Relaxed surfaces of PdHg (P4/mmm)

Miller indices refer to the conventional cell with roughly a = 3.1 Å, c = 3.7 Å. A slab's termination, or an adsorbate's site, needn't be the most stable one. Unless it was free, the lattice is the bulk crystal's, which may come from another functional.

A (101) slab (7 Hg and 7 Pd atoms), relaxed in r2SCAN:
14
Lattice="3.0491 0 0 0 4.8432 0 0 0 28.494" pbc="T T F"
Hg 1.525 0.523 6.979
Pd 0 2.921 7.284
Pd 0 1.021 9.514
Hg 1.525 3.474 9.533
Hg 1.525 1.523 11.872
Pd 0 3.945 11.887
Pd 0 2.008 14.247
Hg 1.525 4.43 14.247
Pd 0 0.071 16.607
Hg 1.525 2.494 16.622
Hg 1.525 0.543 18.961
Pd 0 2.995 18.98
Pd 0 1.096 21.21
Hg 1.525 3.494 21.515

A (110) slab (7 Hg and 7 Pd atoms), relaxed in r2SCAN:
14
Lattice="3.763 0 0 0 4.312 0 0 0 27.216" pbc="T T F"
Hg 1.881 0 6.953
Pd 0 2.156 7.324
Pd 0 0 9.289
Hg 1.881 2.156 9.317
Pd 0 2.156 11.446
Hg 1.881 0 11.454
Pd 0 0 13.608
Hg 1.881 2.156 13.608
Hg 1.881 0 15.762
Pd 0 2.156 15.77
Pd 0 0 17.927
Hg 1.881 2.156 17.899
Pd 0 2.156 19.892
Hg 1.881 0 20.263

A (211) slab (24 Hg and 24 Pd atoms), relaxed in r2SCAN:
48
Lattice="5.7231 0 0 1.6996 9.5362 0 0 0 29.664" pbc="T T F"
Hg 6.338 9.209 7.115
Pd 3.485 9.244 7.497
Hg 2.968 2.078 8.221
Hg 3.724 6.575 8.233
Pd 5.802 1.867 8.543
Pd 6.572 6.84 8.589
Hg 1.213 4.221 9.392
Pd 4.113 4.183 9.666
Hg 2.135 8.928 9.827
Pd 4.998 8.959 9.816
Pd 1.652 1.69 10.972
Hg 4.482 1.678 10.988
Pd 2.447 6.358 10.975
Hg 5.297 6.382 10.982
Hg 2.852 3.892 12.212
Pd 5.745 3.893 12.251
Hg 3.693 8.647 12.312
Pd 6.547 8.646 12.298
Hg 0.386 1.364 13.54
Pd 3.245 1.372 13.55
Pd 4.097 6.121 13.528
Hg 1.23 6.13 13.558
Pd 1.644 3.611 14.796
Hg 4.496 3.615 14.806
Pd 2.455 8.377 14.868
Hg 5.326 8.373 14.858
Hg 2.013 1.088 16.124
Pd 4.877 1.08 16.114
Hg 2.869 5.858 16.106
Pd 5.725 5.867 16.136
Pd 3.274 3.343 17.366
Hg 6.129 3.341 17.352
Pd 4.077 8.095 17.413
Hg 6.97 8.096 17.452
Pd 0.747 0.762 18.692
Hg 3.64 0.774 18.676
Pd 1.652 5.63 18.689
Hg 4.525 5.606 18.683
Pd 4.824 3.029 19.848
Hg 1.963 3.061 19.837
Pd 5.709 7.805 19.998
Hg 2.886 7.767 20.272
Pd 2.32 0.585 21.121
Pd 3.25 5.148 21.075
Hg 5.154 0.374 21.443
Hg 6.097 5.413 21.431
Pd 0.614 2.744 22.167
Hg 3.483 2.78 22.549

A (201) slab (22 Hg and 22 Pd atoms), relaxed in r2SCAN:
44
Lattice="6.0981 0 0 0 8.1202 0 0 0 29.8227" pbc="T T F"
Hg 1.525 0.984 7.212
Pd 0.056 6.819 8.095
Pd 2.993 6.819 8.095
Hg 1.525 4.51 8.288
Hg 4.574 4.55 8.389
Pd 0.036 2.371 9.291
Pd 3.013 2.371 9.291
Hg 4.574 0.134 9.809
Hg 1.525 0.035 10.056
Pd 3.067 5.824 10.712
Pd 6.08 5.824 10.712
Hg 4.574 3.528 11.355
Hg 1.525 3.551 11.364
Pd 3.059 1.218 12.1
Pd 6.088 1.218 12.1
Hg 1.525 7.002 12.81
Hg 4.574 7.028 12.763
Pd 3.05 4.685 13.49
Pd 6.097 4.685 13.49
Hg 1.525 2.379 14.215
Hg 4.574 2.382 14.205
Pd 0 0.053 14.911
Pd 3.049 0.053 14.911
Hg 1.525 5.844 15.618
Hg 4.574 5.847 15.608
Pd 0.001 3.541 16.333
Pd 3.048 3.541 16.333
Hg 4.574 1.224 17.013
Hg 1.525 1.198 17.059
Pd 0.01 7.008 17.722
Pd 3.039 7.008 17.722
Hg 1.525 4.698 18.468
Hg 4.574 4.675 18.458
Pd 0.018 2.403 19.111
Pd 3.031 2.403 19.111
Hg 4.574 0.071 19.767
Hg 1.525 8.092 20.013
Pd 3.085 5.855 20.532
Pd 6.062 5.855 20.532
Hg 1.525 3.676 21.434
Hg 4.574 3.717 21.535
Pd 3.105 1.408 21.728
Pd 6.042 1.408 21.728
Hg 4.574 7.242 22.61
